Relaxed crystal structures

Sc3RhC4 (C2/m), relaxed in r2SCAN:
{"group": "C2/m", "cell": {"a": 5.606, "b": 12.25, "c": 5.605, "beta": 105.58}, "sites": [["Sc", "4g", 0, 0.1886, 0], ["Sc", "4h", 0, 0.3103, 0.5], ["Sc", "4i", 0.2399, 0, 0.7605], ["Rh", "4i", 0.2705, 0, 0.2708], ["C", "8j", 0.0785, 0.1286, 0.418], ["C", "8j", 0.0817, 0.3708, 0.9216]]}
